Relaxed structures: F-43m GaP(110) on Pnma MoO3(100)

2 cells of GaP(110) on 3 of MoO3(100), with [1-10] along [001]; the film is strained by +1.8% and +1.5% in the plane and −0.7% along its normal. The learned potential PET-MAD placed the film on the substrate, for up to three pairs of terminations. DFT then relaxed up to 6 Å on each side of the interface, with the rest of the substrate held and the rest of the film rigid, and the same atoms of each slab alone.

The interface (20 Ga, 18 Mo, 54 O and 20 P atoms), relaxed in r2SCAN+rVV10:
112
Lattice="0 3.9015 0 -11.0606 0 0 0 0 51.84" pbc="T T F"
O -10.141 0.112 6.621
O -6.455 0.112 6.621
O -2.768 0.112 6.621
Mo -10.141 0.282 8.278
Mo -6.454 0.282 8.278
Mo -2.768 0.282 8.278
O -10.143 2.015 8.494
O -6.456 2.015 8.494
O -2.769 2.015 8.494
O -8.299 3.886 8.819
O -4.612 3.886 8.819
O -0.925 3.886 8.819
O -10.143 0.001 10.656
O -6.456 0.001 10.656
O -2.77 0.001 10.656
O -8.3 1.88 10.955
O -4.614 1.88 10.955
O -0.927 1.88 10.955
Mo -8.297 3.609 11.183
Mo -4.61 3.609 11.183
Mo -0.923 3.609 11.183
O -8.296 3.767 12.848
O -4.609 3.767 12.848
O -0.922 3.767 12.848
O -10.139 1.817 13.443
O -6.452 1.817 13.443
O -2.765 1.817 13.443
Mo -10.139 1.651 15.109
Mo -6.452 1.651 15.109
Mo -2.765 1.651 15.109
O -10.139 3.819 15.331
O -6.452 3.819 15.331
O -2.765 3.819 15.331
O -8.296 1.95 15.639
O -4.609 1.95 15.639
O -0.922 1.95 15.639
O -10.139 1.951 17.46
O -6.452 1.951 17.46
O -2.765 1.951 17.46
O -8.296 0.082 17.768
O -4.609 0.082 17.768
O -0.922 0.082 17.768
Mo -8.296 2.25 17.99
Mo -4.609 2.25 17.99
Mo -0.922 2.25 17.99
O -8.296 2.085 19.656
O -4.609 2.085 19.656
O -0.922 2.085 19.656
O -10.139 0.134 20.251
O -6.452 0.134 20.251
O -2.765 0.134 20.251
Mo -10.123 0.275 21.916
Mo -6.459 0.292 21.911
Mo -2.765 0.279 21.911
O -10.107 2.038 22.117
O -2.757 2.039 22.108
O -6.468 2.062 22.135
O -0.903 0.011 22.495
O -4.634 0.092 22.527
O -8.272 0.09 22.601
O -2.715 3.863 24.147
O -10.18 3.885 24.206
O -6.463 0.079 24.506
O -4.597 2.022 24.618
O -0.917 1.799 24.678
O -8.321 2.053 24.743
Mo -0.93 3.6 24.67
Mo -4.572 3.817 24.74
Mo -8.337 3.847 24.824
O -4.166 0.159 26.41
O -8.749 0.214 26.531
O -0.954 3.494 26.584
P -6.201 2.49 27.875
P -0.225 2.845 27.891
Ga -9.846 0.806 28.003
Ga -4.955 0.542 28.177
P -3.158 0.685 29.735
Ga -1.806 2.65 29.754
Ga -7.264 2.638 29.891
P -8.624 0.718 29.969
Ga -4.502 0.711 31.726
P -0.415 2.629 31.702
Ga -10.116 0.68 31.768
P -5.867 2.665 31.78
P -8.672 0.697 33.65
P -3.142 0.697 33.65
Ga -7.306 2.647 33.65
Ga -1.775 2.647 33.65
Ga -10.071 0.696 35.557
Ga -4.54 0.696 35.557
P -5.907 2.647 35.557
P -0.377 2.647 35.557
P -8.672 0.697 37.465
P -3.142 0.697 37.465
Ga -7.306 2.647 37.465
Ga -1.775 2.647 37.465
Ga -10.071 0.696 39.372
Ga -4.54 0.696 39.372
P -5.907 2.647 39.372
P -0.377 2.647 39.372
P -8.695 0.697 41.29
P -3.164 0.697 41.29
Ga -7.318 2.647 41.257
Ga -1.788 2.647 41.257
Ga -10.072 0.694 43.248
Ga -4.542 0.694 43.248
P -5.904 2.645 43.178
P -0.374 2.645 43.178
Ga -7.687 2.643 44.679
Ga -2.157 2.643 44.679
P -8.818 0.691 45.266
P -3.287 0.691 45.266

The strained slab of F-43m GaP(110) alone (20 Ga and 20 P atoms), relaxed in r2SCAN+rVV10:
40
Lattice="0 3.9015 0 -11.0606 0 0 0 0 30.72" pbc="T T F"
P -6.071 2.637 6.605
P -0.54 2.638 6.606
Ga -10.47 0.687 7.191
Ga -4.941 0.687 7.193
Ga -7.326 2.64 8.624
Ga -1.796 2.641 8.623
P -8.688 0.69 8.694
P -3.159 0.69 8.695
Ga -10.102 0.693 10.613
Ga -4.573 0.693 10.615
P -5.949 2.644 10.582
P -0.418 2.643 10.581
P -8.691 0.693 12.498
P -3.161 0.693 12.498
Ga -7.324 2.643 12.498
Ga -1.794 2.643 12.498
Ga -10.09 0.692 14.406
Ga -4.559 0.692 14.406
P -5.926 2.643 14.406
P -0.396 2.643 14.406
P -8.691 0.693 16.314
P -3.161 0.693 16.314
Ga -7.324 2.643 16.313
Ga -1.794 2.643 16.313
Ga -10.09 0.692 18.221
Ga -4.559 0.692 18.221
P -5.926 2.643 18.221
P -0.396 2.643 18.221
P -8.714 0.693 20.138
P -3.183 0.693 20.138
Ga -7.337 2.643 20.106
Ga -1.807 2.643 20.106
P -5.923 2.641 22.026
P -0.393 2.641 22.026
Ga -10.091 0.69 22.096
Ga -4.561 0.69 22.096
Ga -7.706 2.639 23.528
Ga -2.175 2.639 23.528
P -8.837 0.687 24.115
P -3.306 0.687 24.115
